Relaxed structures from a DFT study of AlMe3 adsorbed on hydroxylated hexagonal La2O3(0001), with 10.0 OH per nm²

They can include metastable forms and reference structures, such as a clean host or a free molecule. Learned potentials proposed many of the starting structures, and made any amorphous part.

A slab (AlC3H21La36O60), relaxed in r2SCAN+rVV10 with the first 45 atoms held:
121
Lattice="11.7859 0 0 -5.893 10.2069 0 0 0 33" pbc="T T F"
O 1.963 1.134 5
O 5.891 1.134 5
O 9.82 1.134 5
O -0.001 4.536 5
O 3.927 4.536 5
O 7.856 4.536 5
O -1.966 7.938 5
O 1.963 7.938 5
O 5.891 7.938 5
La -0.001 2.267 5.603
La 3.928 2.267 5.603
La 7.856 2.267 5.603
La -1.965 5.67 5.603
La 1.963 5.67 5.603
La 5.892 5.67 5.603
La -3.93 9.072 5.603
La -0.001 9.072 5.603
La 3.928 9.072 5.603
O 3.926 0 7.106
O 7.855 0 7.106
O 11.784 0 7.106
O 1.962 3.402 7.106
O 5.891 3.402 7.106
O 9.82 3.402 7.106
O -0.002 6.805 7.106
O 3.926 6.805 7.106
O 7.855 6.805 7.106
La 1.96 1.131 8.585
La 5.888 1.131 8.585
La 9.817 1.131 8.585
La -0.005 4.533 8.585
La 3.924 4.533 8.585
La 7.853 4.533 8.585
La -1.969 7.936 8.585
La 1.96 7.936 8.585
La 5.888 7.936 8.585
O -0.004 2.265 9.241
O 3.924 2.265 9.241
O 7.853 2.265 9.241
O -1.968 5.668 9.241
O 1.96 5.668 9.241
O 5.889 5.668 9.241
O -3.933 9.07 9.241
O -0.004 9.07 9.241
O 3.924 9.07 9.241
O 1.93 1.143 10.948
O 5.884 1.075 11.004
O 9.855 1.139 10.967
O 5.888 7.974 10.99
O -0.012 4.579 11.129
O -1.925 7.906 11.096
O 1.933 7.923 11.134
O 3.946 4.546 11.194
O 7.821 4.541 11.236
La -0.008 2.23 11.729
La 3.873 2.188 11.683
La 7.897 2.169 11.715
La -2.003 5.668 11.712
La 1.988 5.652 11.722
La -3.955 9.102 11.733
La -0.011 9.106 11.675
La 5.873 5.802 11.751
La 3.965 9.119 11.76
O 0.177 0.166 13.154
O 5.844 2.741 13.202
O 3.652 0.133 13.314
O 2.065 3.055 13.29
O -4.056 7.126 13.289
O 4.073 7.189 13.259
O 8.15 0.181 13.357
O 9.612 2.994 13.367
H 5.866 3.602 13.693
O 0.008 8.651 14.001
O -1.596 5.78 14.081
O 1.652 5.788 14.088
O 5.85 5.136 14.231
La 8.131 4.631 14.628
La 1.86 1.133 14.69
La 3.614 4.561 14.712
La 5.813 0.749 14.799
La 2.095 7.964 14.844
La 5.914 7.525 14.873
La -2.006 7.916 14.949
La 9.582 1.312 15.02
La 0.016 4.601 15.326
O 4.339 9.252 15.539
O 4.013 2.265 15.595
O 7.356 2.493 15.614
O -4.157 9.146 15.706
O -0.014 2.117 15.812
O 7.891 6.449 16.211
O 3.916 6.558 16.16
O 0.004 6.858 16.282
O 1.73 9.956 16.255
O -2.189 3.879 16.354
H 3.837 2.389 16.534
O 2.179 4.226 16.549
H 4.108 9.174 16.473
O -1.269 9.678 16.497
H 7.516 2.524 16.564
H -4.108 9.128 16.668
H 3.607 6.212 17.004
H 8.046 6.185 17.122
H 1.298 9.902 17.113
H -0.021 7.203 17.179
H -1.835 10.06 17.174
H -2.09 3.808 17.307
H 2.573 1.113 17.517
H 2.044 3.937 17.454
Al 0.009 1.981 17.607
H 9.203 1.102 17.893
H -0.048 4.755 18.081
C 1.706 1.05 18.188
H 4.471 10.043 18.248
C 10.218 0.922 18.272
H -4.343 10.192 18.401
C -0.092 3.772 18.569
H 2.05 1.489 19.133
H -1.018 3.792 19.162
H 10.157 1.176 19.339
H 0.711 3.805 19.318

A slab (AlC3H21La36O60), relaxed in r2SCAN+rVV10 with the first 45 atoms held:
121
Lattice="11.7859 0 0 -5.893 10.2069 0 0 0 33" pbc="T T F"
O 1.963 1.134 5
O 5.891 1.134 5
O 9.82 1.134 5
O -0.001 4.536 5
O 3.927 4.536 5
O 7.856 4.536 5
O -1.966 7.938 5
O 1.963 7.938 5
O 5.891 7.938 5
La -0.001 2.267 5.603
La 3.928 2.267 5.603
La 7.856 2.267 5.603
La -1.965 5.67 5.603
La 1.963 5.67 5.603
La 5.892 5.67 5.603
La -3.93 9.072 5.603
La -0.001 9.072 5.603
La 3.928 9.072 5.603
O 3.926 0 7.106
O 7.855 0 7.106
O 11.784 0 7.106
O 1.962 3.402 7.106
O 5.891 3.402 7.106
O 9.82 3.402 7.106
O -0.002 6.805 7.106
O 3.926 6.805 7.106
O 7.855 6.805 7.106
La 1.96 1.131 8.585
La 5.888 1.131 8.585
La 9.817 1.131 8.585
La -0.005 4.533 8.585
La 3.924 4.533 8.585
La 7.853 4.533 8.585
La -1.969 7.936 8.585
La 1.96 7.936 8.585
La 5.888 7.936 8.585
O -0.004 2.265 9.241
O 3.924 2.265 9.241
O 7.853 2.265 9.241
O -1.968 5.668 9.241
O 1.96 5.668 9.241
O 5.889 5.668 9.241
O -3.933 9.07 9.241
O -0.004 9.07 9.241
O 3.924 9.07 9.241
O 5.895 1.044 11.024
O 1.891 1.171 11.041
O 9.883 1.165 11.04
O 5.891 7.93 10.957
O 3.993 4.572 11.083
O 7.801 4.573 11.093
O -1.941 7.902 11.133
O 1.909 7.892 11.121
O -0.006 4.561 11.267
La 3.914 2.223 11.676
La 7.873 2.224 11.673
La 2.055 5.64 11.744
La 5.889 5.781 11.73
La -0.009 9.066 11.665
La 3.968 9.086 11.747
La -0.003 2.24 11.808
La -2.054 5.639 11.757
La -4.001 9.104 11.752
O 5.906 2.806 13.188
O 5.801 9.858 13.202
O 2.556 3.242 13.331
O 9.285 3.218 13.316
O 4.031 7.16 13.282
O -4.035 7.277 13.333
O 8.124 0.188 13.434
O 3.659 0.251 13.419
H 5.909 3.68 13.663
O -0.026 8.688 14.033
O -1.722 5.837 14.143
O 1.674 5.865 14.113
O 5.934 5.196 14.226
O 0.062 2.335 14.339
La 5.895 0.82 14.692
La 5.866 7.812 14.745
La 9.8 1.345 14.755
La 3.72 4.702 14.803
La 2.124 1.409 14.853
La 8.101 4.615 14.873
La -2.099 8.005 14.911
La 2.033 7.991 14.929
La 0.004 4.617 15.134
O 7.575 2.297 15.698
O 4.356 2.47 15.706
O -4.346 9.438 15.797
O 4.09 9.367 15.811
O 3.895 6.598 16.244
O -1.847 3.6 16.346
O 7.91 6.639 16.259
O 0.007 6.885 16.286
O 1.9 3.602 16.364
O -1.497 9.851 16.429
H 7.69 2.121 16.64
H 4.301 2.358 16.66
H -4.067 9.229 16.694
H 0.236 9.431 16.747
O 1.183 9.693 16.669
H 4.033 9.184 16.756
H 7.899 6.627 17.22
H 3.82 6.771 17.188
H 0.015 7.045 17.234
H 9.754 3.341 17.253
H 2.084 3.647 17.306
H -1.56 10.086 17.359
H 9.724 1.31 17.882
Al 1.768 9.908 18.401
H 8.363 2.287 18.48
H 2.35 7.339 18.545
C 8.852 1.305 18.55
H 3.865 8.258 18.614
C 2.806 8.27 18.907
H 5.406 0.8 19.125
H -0.602 9.255 19.318
C 0.075 10.112 19.43
H 9.273 1.273 19.563
H 2.818 8.189 20
H 6.136 0.016 20.506

A slab (AlC3H21La36O60), relaxed in r2SCAN+rVV10 with the first 45 atoms held:
121
Lattice="11.7859 0 0 -5.893 10.2069 0 0 0 33" pbc="T T F"
O 1.963 1.134 5
O 5.891 1.134 5
O 9.82 1.134 5
O -0.001 4.536 5
O 3.927 4.536 5
O 7.856 4.536 5
O -1.966 7.938 5
O 1.963 7.938 5
O 5.891 7.938 5
La -0.001 2.267 5.603
La 3.928 2.267 5.603
La 7.856 2.267 5.603
La -1.965 5.67 5.603
La 1.963 5.67 5.603
La 5.892 5.67 5.603
La -3.93 9.072 5.603
La -0.001 9.072 5.603
La 3.928 9.072 5.603
O 3.926 0 7.106
O 7.855 0 7.106
O 11.784 0 7.106
O 1.962 3.402 7.106
O 5.891 3.402 7.106
O 9.82 3.402 7.106
O -0.002 6.805 7.106
O 3.926 6.805 7.106
O 7.855 6.805 7.106
La 1.96 1.131 8.585
La 5.888 1.131 8.585
La 9.817 1.131 8.585
La -0.005 4.533 8.585
La 3.924 4.533 8.585
La 7.853 4.533 8.585
La -1.969 7.936 8.585
La 1.96 7.936 8.585
La 5.888 7.936 8.585
O -0.004 2.265 9.241
O 3.924 2.265 9.241
O 7.853 2.265 9.241
O -1.968 5.668 9.241
O 1.96 5.668 9.241
O 5.889 5.668 9.241
O -3.933 9.07 9.241
O -0.004 9.07 9.241
O 3.924 9.07 9.241
O 5.886 1.046 11.024
O 1.892 1.168 11.037
O 9.884 1.168 11.043
O 5.887 7.925 10.957
O 3.98 4.573 11.086
O 7.794 4.577 11.086
O -1.925 7.894 11.127
O 1.925 7.902 11.131
O -0.003 4.557 11.261
La 3.905 2.223 11.671
La 7.866 2.227 11.677
La 2.047 5.642 11.747
La 5.886 5.775 11.727
La -3.987 9.094 11.749
La -0.004 9.069 11.661
La -0.004 2.234 11.812
La -2.053 5.638 11.752
La 3.988 9.098 11.751
O 5.874 2.828 13.171
O 5.919 9.865 13.171
O 2.524 3.221 13.331
O 9.246 3.248 13.323
O -4.034 7.207 13.32
O 4.033 7.203 13.298
O 3.655 0.225 13.423
O 8.104 0.258 13.432
H 5.889 3.686 13.669
O 0.002 8.698 14.027
O 1.696 5.84 14.123
O -1.686 5.862 14.132
O 5.888 5.207 14.248
O -0.016 2.348 14.353
La 5.885 0.827 14.677
La 5.887 7.808 14.732
La 2.037 1.381 14.797
La 9.707 1.415 14.825
La 3.697 4.663 14.834
La 8.085 4.689 14.834
La -2.054 8.016 14.928
La 2.06 7.989 14.917
La -0.003 4.635 15.162
O 4.271 2.381 15.708
O 7.497 2.394 15.684
O 4.141 9.352 15.664
O -4.245 9.413 15.823
O 3.862 6.598 16.274
O 7.922 6.656 16.284
O 0.047 6.887 16.284
O 1.869 3.571 16.37
O -1.901 3.653 16.369
O -1.274 9.737 16.494
H 7.45 2.307 16.645
H 4.054 9.343 16.625
O 1.347 9.749 16.644
H 4.279 2.36 16.67
H -4.11 9.102 16.724
H 0.388 9.513 16.774
H 7.938 6.588 17.243
H 3.826 6.711 17.228
H 0.056 7.147 17.211
H 9.667 3.488 17.29
H 2.028 3.551 17.317
H -1.641 10.144 17.281
H 10.138 1.317 17.664
Al 7.761 0.11 18.316
C 9.713 0.592 18.373
H 5.635 1.676 18.381
H 4.528 9.96 18.415
H 7.042 2.727 18.481
C 6.662 1.736 18.766
H 1.963 7.854 19.148
H 9.814 1.084 19.351
H 0.379 8.537 19.481
C 1.453 8.767 19.484
H 6.565 1.779 19.858
H 1.731 8.907 20.534

A slab (AlC3H21La36O60), relaxed in r2SCAN+rVV10 with the first 45 atoms held:
121
Lattice="11.7859 0 0 -5.893 10.2069 0 0 0 33" pbc="T T F"
O 1.963 1.134 5
O 5.891 1.134 5
O 9.82 1.134 5
O -0.001 4.536 5
O 3.927 4.536 5
O 7.856 4.536 5
O -1.966 7.938 5
O 1.963 7.938 5
O 5.891 7.938 5
La -0.001 2.267 5.603
La 3.928 2.267 5.603
La 7.856 2.267 5.603
La -1.965 5.67 5.603
La 1.963 5.67 5.603
La 5.892 5.67 5.603
La -3.93 9.072 5.603
La -0.001 9.072 5.603
La 3.928 9.072 5.603
O 3.926 0 7.106
O 7.855 0 7.106
O 11.784 0 7.106
O 1.962 3.402 7.106
O 5.891 3.402 7.106
O 9.82 3.402 7.106
O -0.002 6.805 7.106
O 3.926 6.805 7.106
O 7.855 6.805 7.106
La 1.96 1.131 8.585
La 5.888 1.131 8.585
La 9.817 1.131 8.585
La -0.005 4.533 8.585
La 3.924 4.533 8.585
La 7.853 4.533 8.585
La -1.969 7.936 8.585
La 1.96 7.936 8.585
La 5.888 7.936 8.585
O -0.004 2.265 9.241
O 3.924 2.265 9.241
O 7.853 2.265 9.241
O -1.968 5.668 9.241
O 1.96 5.668 9.241
O 5.889 5.668 9.241
O -3.933 9.07 9.241
O -0.004 9.07 9.241
O 3.924 9.07 9.241
O 5.907 1.062 11.015
O 1.89 1.173 11.04
O 9.886 1.157 11.038
O 5.889 7.929 10.953
O 3.999 4.551 11.079
O 7.809 4.569 11.111
O -1.952 7.929 11.13
O 1.881 7.88 11.101
O -0.001 4.553 11.285
La 3.921 2.209 11.701
La 7.89 2.227 11.683
La 2.069 5.642 11.734
La -2.046 5.661 11.742
La 5.885 5.776 11.724
La -4.01 9.109 11.746
La -0.008 9.092 11.681
La 3.932 9.053 11.718
La -0.003 2.238 11.803
O 5.957 2.785 13.219
O 4 7.067 13.242
O 5.654 9.848 13.208
O 2.556 3.248 13.35
O 9.399 3.214 13.322
O -4.058 7.286 13.301
O 8.111 0.13 13.375
O 3.627 0.253 13.425
H 5.906 3.658 13.686
O -0.064 8.714 14.038
O -1.742 5.878 14.107
O 1.594 5.866 14.092
O 5.939 5.201 14.228
O 0.106 2.277 14.409
La 9.901 1.145 14.631
La 5.842 7.766 14.73
La 5.976 0.825 14.82
La 8.099 4.619 14.822
La 3.7 4.744 14.786
La -2.136 8.054 14.89
La 2.23 1.431 14.953
La -0.019 4.562 14.991
La 1.959 7.986 14.958
O 7.886 2.311 15.685
O 4.487 2.599 15.734
O 4.087 9.23 15.748
O -4.432 9.455 15.708
O 7.85 6.687 16.205
O 1.89 3.655 16.332
O 3.781 6.551 16.314
O -0.148 6.859 16.318
O -1.716 10.056 16.345
O 1.312 9.768 16.534
H 7.845 2.155 16.638
H -4.166 9.247 16.61
H 4.396 2.504 16.688
O -1.922 4.49 16.738
H 3.9 9.253 16.692
H -1.73 5.426 16.916
H -0.558 1.748 17.103
H 0.615 9.409 17.094
H 7.792 6.544 17.155
H 1.993 3.79 17.278
H 3.822 6.708 17.26
H -0.017 6.921 17.27
H -1.572 10.11 17.294
H 9.64 1.021 17.504
C 10.413 1.722 17.845
H 7.099 4.088 18.011
Al 9.674 3.528 18.307
H 10.856 1.247 18.728
H 7.269 2.468 18.669
C 7.705 3.476 18.697
H 0.029 4.64 19.281
C -1.02 4.568 19.596
H 7.492 3.859 19.701
H -1.382 5.598 19.712
H -1.009 4.14 20.604

A slab (H12La36O60), relaxed in r2SCAN+rVV10 with the first 45 atoms held:
108
Lattice="11.7859 0 0 -5.893 10.2069 0 0 0 29" pbc="T T F"
O 1.963 1.134 5
O 5.891 1.134 5
O 9.82 1.134 5
O -0.001 4.536 5
O 3.927 4.536 5
O 7.856 4.536 5
O -1.966 7.938 5
O 1.963 7.938 5
O 5.891 7.938 5
La -0.001 2.267 5.603
La 3.928 2.267 5.603
La 7.856 2.267 5.603
La -1.965 5.67 5.603
La 1.963 5.67 5.603
La 5.892 5.67 5.603
La -3.93 9.072 5.603
La -0.001 9.072 5.603
La 3.928 9.072 5.603
O 3.926 0 7.106
O 7.855 0 7.106
O 11.784 0 7.106
O 1.962 3.402 7.106
O 5.891 3.402 7.106
O 9.82 3.402 7.106
O -0.002 6.805 7.106
O 3.926 6.805 7.106
O 7.855 6.805 7.106
La 1.96 1.131 8.585
La 5.888 1.131 8.585
La 9.817 1.131 8.585
La -0.005 4.533 8.585
La 3.924 4.533 8.585
La 7.853 4.533 8.585
La -1.969 7.936 8.585
La 1.96 7.936 8.585
La 5.888 7.936 8.585
O -0.004 2.265 9.241
O 3.924 2.265 9.241
O 7.853 2.265 9.241
O -1.968 5.668 9.241
O 1.96 5.668 9.241
O 5.889 5.668 9.241
O -3.933 9.07 9.241
O -0.004 9.07 9.241
O 3.924 9.07 9.241
O 1.911 1.147 10.974
O 5.885 1.066 11.009
O 9.863 1.155 10.972
O 5.891 7.976 10.98
O -0.006 4.576 11.144
O -1.933 7.891 11.124
O 1.936 7.893 11.126
O 3.974 4.559 11.174
O 7.798 4.564 11.162
La 3.89 2.195 11.688
La 7.878 2.203 11.687
La -0.008 2.251 11.699
La -2.023 5.627 11.748
La 2.008 5.628 11.744
La -3.948 9.092 11.73
La 0.002 9.092 11.673
La 3.95 9.104 11.732
La 5.888 5.816 11.769
O 0.005 0.181 13.216
O 5.869 2.762 13.248
O 3.622 0.109 13.325
O 8.156 0.139 13.295
O 2.246 3.098 13.264
O 9.505 3.124 13.262
O -4.104 7.198 13.296
O 4.12 7.213 13.298
H 5.895 3.643 13.714
O 0.019 8.707 13.998
O -1.655 5.816 14.124
O 1.677 5.798 14.119
O 5.895 5.133 14.312
La 1.841 1.202 14.678
La 9.844 1.233 14.713
La 5.899 0.766 14.795
La 3.63 4.555 14.767
La 8.16 4.598 14.786
La 5.9 7.558 14.909
La -2.029 7.988 14.896
La 2.088 7.976 14.892
O -0.035 2.315 15.354
La 0.007 4.678 15.41
O 4.032 2.244 15.676
O 7.702 2.346 15.67
O 4.303 9.262 15.717
O -4.155 9.283 15.827
O 3.898 6.543 16.192
O 7.897 6.602 16.243
O 0.073 6.992 16.279
O 1.594 9.878 16.404
H 7.739 1.91 16.532
O -1.226 9.689 16.516
H 4.012 2.303 16.637
O 2.131 4.244 16.644
H 3.966 9.189 16.617
O -2.108 4.365 16.668
H -4.094 8.834 16.677
H -3.516 6.178 17.026
H 3.575 6.219 17.039
H 0.871 9.651 17.007
H -1.955 10.116 16.971
H -0.049 7.401 17.14
H 9.58 3.693 17.345
H 2.08 3.608 17.361
